Relaxed surfaces of AgO (P2/c)

Miller indices refer to the conventional cell with roughly a = 8.9 Å, b = 3.9 Å, c = 5.6 Å, beta = 104.8°. A slab's termination, or an adsorbate's site, needn't be the most stable one. Unless it was free, the lattice is the bulk crystal's, which may come from another functional.

A (110) slab (24 Ag and 24 O atoms), relaxed in r2SCAN:
48
Lattice="5.6559 0 0 -2.4737 9.4052 0 0 0 28.2385" pbc="T T F"
Ag 4.515 3.91 7.657
O 0.555 5.198 8.253
O 0.216 2.376 8.864
Ag 1.721 3.778 8.956
O 3.277 4.953 9.157
O 2.921 2.184 9.324
Ag 0.294 6.874 9.339
Ag 3.102 6.934 9.435
Ag 1.396 0.769 9.485
O 2.968 8.953 9.587
O 0.064 8.679 10.258
Ag 4.551 2.864 10.429
Ag 1.756 9.4 11.148
O 0.518 3.613 11.398
O 3.409 3.349 12.04
Ag 1.741 2.188 12.166
O 0.155 0.793 12.311
Ag 3.161 5.36 12.331
Ag 0.32 5.343 12.441
O 2.993 0.599 12.764
O 2.935 7.344 12.755
Ag -1.065 8.546 12.789
O 0.121 7.055 13.512
Ag 4.574 1.533 13.869
Ag 1.79 7.849 14.369
O 0.587 2.327 14.726
Ag 1.774 0.836 15.449
O 3.429 2.039 15.484
O -2.284 8.784 15.475
Ag 0.388 4.039 15.798
Ag 3.204 4.022 15.907
O 0.553 8.589 15.928
Ag -1.032 7.194 16.073
O 2.955 6.033 16.198
O 0.191 5.769 16.841
Ag 2.135 9.388 17.09
Ag 1.813 6.519 17.81
O 0.645 0.703 17.981
O 3.396 0.429 18.651
Ag 3.263 2.448 18.803
Ag -0.688 8.613 18.754
Ag 0.415 2.508 18.9
O 3.443 7.198 18.915
O 3.087 4.429 19.081
Ag -1.013 5.604 19.282
O 0.492 7.006 19.374
O 0.153 4.184 19.986
Ag 1.85 5.473 20.581

A (11-1) slab (24 Ag and 24 O atoms), relaxed in r2SCAN with the first 17 atoms held:
48
Lattice="6.6826 0 0 2.6932 8.8692 0 0 0 25.7638" pbc="T T F"
O 2.893 3.01 10.983
Ag 4.558 4.164 11.237
Ag 7.908 4.162 11.224
O 6.244 5.484 11.293
Ag 2.891 1.151 11.816
O 2.232 5.688 12.34
Ag 3.917 7.008 12.396
Ag 7.251 7.01 12.409
O 5.583 8.161 12.65
O 4.868 3.425 13.114
Ag 5.285 1.439 13.295
O 8.395 8.322 13.476
O 7.68 3.586 13.94
Ag 2.663 4.74 14.194
Ag 6.012 4.737 14.181
O 4.349 6.06 14.25
Ag 0.996 1.727 14.773
O 1.837 2.339 7.601
O 5.178 7.332 7.86
Ag 2.172 0.41 7.967
O 4.821 2.472 8.072
Ag 3.189 3.612 8.283
Ag 6.596 3.566 8.261
O 1.595 4.844 8.459
Ag 4.733 0.618 8.912
O 4.148 5.143 9.403
Ag 2.462 6.413 9.439
Ag 5.793 6.434 9.451
O 7.463 7.558 9.65
Ag 0.423 0.875 10.443
O 6.657 2.837 10.407
O 3.535 7.757 10.545
O 6.953 6.365 15.128
Ag 8.694 7.537 15.347
Ag 5.332 7.609 15.281
O 3.668 8.724 15.607
Ag 3.497 2.026 16.04
O 3.021 4.008 16.088
O 3.84 0.05 16.17
O 5.787 4.114 17.045
Ag 4.176 5.327 17.116
O 2.488 6.508 17.129
Ag 7.547 5.177 17.203
Ag 5.743 2.187 17.689
O 5.091 6.846 18.148
Ag 6.829 7.96 18.157
Ag 3.518 8.19 18.307
O 5.751 0.331 18.494

A (011) slab (24 Ag and 24 O atoms), relaxed in r2SCAN with the first 18 atoms held:
48
Lattice="6.6826 0 0 -2.0937 8.8049 0 0 0 26.2827" pbc="T T F"
Ag 0.798 7.903 11.14
O 0.796 5.872 11.301
Ag 1.225 2.133 11.593
Ag 4.558 2.131 11.606
O -0.438 3.355 12.102
O 3.608 5.746 12.133
Ag 3.191 7.678 12.629
O 4.868 0.805 13.126
O 2.232 3.196 13.157
Ag 0.568 4.418 13.666
Ag 3.917 4.42 13.653
O 0.997 0.679 13.958
Ag -1.098 7.453 14.119
O -1.1 5.421 14.28
Ag 2.663 1.68 14.584
Ag 6.012 1.682 14.572
O 4.349 2.905 15.08
O 1.712 5.296 15.111
O -0.843 4.018 7.433
Ag 4.092 5.038 7.903
Ag 0.683 5.342 7.897
O 4.781 1.426 8.06
O 2.458 6.212 8.359
Ag 2.588 8.233 8.403
Ag 3.048 2.396 8.568
Ag -0.351 2.53 8.711
O 1.423 3.567 9.151
O -1.145 6.209 9.205
Ag -1.647 8.084 9.756
O 0.031 1.213 10.201
O 4.191 3.726 10.292
Ag 2.445 4.81 10.681
Ag -0.869 4.9 10.741
O 2.899 1.129 10.965
Ag 1.304 7.219 15.581
O 3.08 0.342 15.99
O 0.268 2.773 16.162
Ag 5.33 3.97 16.623
Ag 2 3.999 16.652
Ag 3.782 7.066 17.003
O 5.807 0.3 17.139
O 3.702 5.023 17.119
Ag 0.807 1.299 17.558
Ag 4.082 1.336 17.616
O -0.082 4.968 17.729
O 2.397 2.484 17.949
Ag -0.349 6.916 18.005
O -0.526 8.746 18.709
